Relaxed structures: P63/mmc Co(10-11) on P-31m CaSb2O6(11-20)

4 cells of Co(10-11) on 1 of CaSb2O6(11-20), with [1-210] along [0001]; the film is strained by +1.1% and +0.3% in the plane and −0.8% along its normal. The learned potential PET-MAD placed the film on the substrate, for up to three pairs of terminations. DFT then relaxed up to 6 Å on each side of the interface, with the rest of the substrate held and the rest of the film rigid, and the same atoms of each slab alone.

The interface (Ca7Co56O42Sb14), relaxed in r2SCAN+rVV10:
119
Lattice="4.9894 0 0 0 9.0983 0 0 0 44.8" pbc="T T F"
O 1.405 1.649 7.11
O 1.406 7.446 7.108
O 1.211 4.548 7.341
Sb 2.191 3.011 8.096
Sb 2.193 6.086 8.095
Ca 0.143 9.097 8.07
O 3.436 4.547 8.556
O 3.523 1.754 9.017
O 3.524 7.341 9.017
O 1.326 2.902 9.859
O 1.325 6.196 9.857
O 1.399 0 10.036
Sb 2.5 1.523 10.714
Ca 4.902 4.549 10.72
Sb 2.499 7.574 10.714
O 3.602 9.097 11.386
O 3.588 2.873 11.694
O 3.586 6.223 11.693
O 1.403 1.674 12.386
O 1.403 7.425 12.386
O 1.403 4.549 12.659
Ca 0 0 13.353
Sb 2.495 3.033 13.353
Sb 2.495 6.065 13.353
O 3.586 4.549 14.047
O 3.586 1.674 14.319
O 3.586 7.425 14.319
O 1.403 2.876 15.013
O 1.403 6.223 15.013
O 1.403 0 15.285
Sb 2.495 1.516 15.979
Ca 0 4.549 15.979
Sb 2.495 7.582 15.979
O 3.586 0 16.673
O 3.586 2.876 16.945
O 3.586 6.223 16.945
O 1.403 1.674 17.639
O 1.403 7.425 17.639
O 1.403 4.549 17.912
Ca 0 0 18.606
Sb 2.495 3.033 18.606
Sb 2.495 6.065 18.606
O 3.586 4.549 19.299
O 3.59 1.7 19.595
O 3.591 7.395 19.602
O 1.397 2.914 20.259
O 1.4 6.186 20.262
O 1.394 0.001 20.494
Sb 2.455 1.539 21.224
Sb 2.455 7.562 21.229
Ca 4.935 4.552 21.301
O 3.514 0.004 21.894
O 3.544 2.818 22.33
O 3.525 6.277 22.35
O 1.303 1.667 22.796
O 1.288 7.433 22.793
O 1.422 4.535 23.185
Ca 4.983 0.001 23.558
Sb 2.353 2.97 23.977
Sb 2.336 6.133 23.986
O 3.606 4.548 24.852
O 3.904 7.829 25.1
O 0.091 1.239 25.485
Co 3.762 2.496 26.309
Co 1.284 2.573 26.324
Co 0.094 7.103 26.348
Co 2.421 7.225 26.29
Co 4.94 4.678 26.466
Co 3.721 0.111 26.573
Co 1.24 0.182 26.714
Co 2.495 4.666 26.673
Co 2.491 1.569 28.214
Co 1.277 6.072 28.169
Co 3.764 6.108 28.158
Co 4.953 1.579 28.267
Co 1.21 3.659 28.457
Co 3.724 3.675 28.457
Co 2.493 8.197 28.514
Co 4.983 8.201 28.479
Co 4.981 5.078 30.044
Co 1.238 0.527 30.064
Co 3.728 0.526 30.063
Co 2.492 5.087 30.05
Co 2.479 2.659 30.367
Co 4.98 2.659 30.388
Co 1.231 7.189 30.373
Co 3.729 7.192 30.368
Co 1.234 4.092 31.932
Co 3.729 4.092 31.932
Co 2.482 8.641 31.932
Co 4.976 8.641 31.932
Co 1.234 1.649 32.244
Co 3.729 1.649 32.244
Co 2.482 6.198 32.244
Co 4.976 6.198 32.244
Co 2.482 3.084 33.802
Co 4.976 3.084 33.802
Co 1.234 7.633 33.802
Co 3.729 7.633 33.802
Co 2.482 0.641 34.113
Co 4.976 0.641 34.113
Co 1.234 5.19 34.113
Co 3.729 5.19 34.113
Co 1.234 2.075 35.671
Co 3.729 2.075 35.671
Co 2.482 6.625 35.671
Co 4.976 6.625 35.671
Co 2.482 4.182 35.983
Co 4.976 4.182 35.983
Co 1.234 8.731 35.983
Co 3.729 8.731 35.983
Co 2.482 1.067 37.541
Co 4.976 1.067 37.541
Co 1.234 5.616 37.541
Co 3.729 5.616 37.541
Co 1.234 3.174 37.853
Co 3.729 3.174 37.853
Co 2.482 7.723 37.853
Co 4.976 7.723 37.853

The strained slab of P63/mmc Co(10-11) alone (Co56), relaxed in r2SCAN+rVV10:
56
Lattice="4.9894 0 0 0 9.0983 0 0 0 25.6" pbc="T T F"
Co 1.21 2.574 7.061
Co 3.704 2.574 7.061
Co 2.457 7.123 7.061
Co 4.952 7.123 7.061
Co 1.21 0.196 7.365
Co 3.704 0.196 7.365
Co 2.457 4.746 7.365
Co 4.952 4.746 7.365
Co 2.457 1.577 8.892
Co 4.952 1.577 8.892
Co 1.21 6.126 8.892
Co 3.704 6.126 8.892
Co 1.21 3.701 9.218
Co 3.704 3.701 9.218
Co 2.457 8.25 9.218
Co 4.952 8.25 9.218
Co 1.21 0.576 10.764
Co 3.704 0.576 10.764
Co 2.457 5.125 10.764
Co 4.952 5.125 10.764
Co 2.457 2.715 11.099
Co 4.952 2.715 11.099
Co 1.21 7.264 11.099
Co 3.704 7.264 11.099
Co 1.21 4.133 12.644
Co 3.704 4.133 12.644
Co 2.457 8.683 12.644
Co 4.952 8.683 12.644
Co 1.21 1.691 12.956
Co 3.704 1.691 12.956
Co 2.457 6.24 12.956
Co 4.952 6.24 12.956
Co 2.457 3.125 14.514
Co 4.952 3.125 14.514
Co 1.21 7.674 14.514
Co 3.704 7.674 14.514
Co 2.457 0.683 14.825
Co 4.952 0.683 14.825
Co 1.21 5.232 14.825
Co 3.704 5.232 14.825
Co 1.21 2.117 16.383
Co 3.704 2.117 16.383
Co 2.457 6.666 16.383
Co 4.952 6.666 16.383
Co 2.457 4.224 16.695
Co 4.952 4.224 16.695
Co 1.21 8.773 16.695
Co 3.704 8.773 16.695
Co 2.457 1.109 18.253
Co 4.952 1.109 18.253
Co 1.21 5.658 18.253
Co 3.704 5.658 18.253
Co 1.21 3.215 18.565
Co 3.704 3.215 18.565
Co 2.457 7.764 18.565
Co 4.952 7.764 18.565
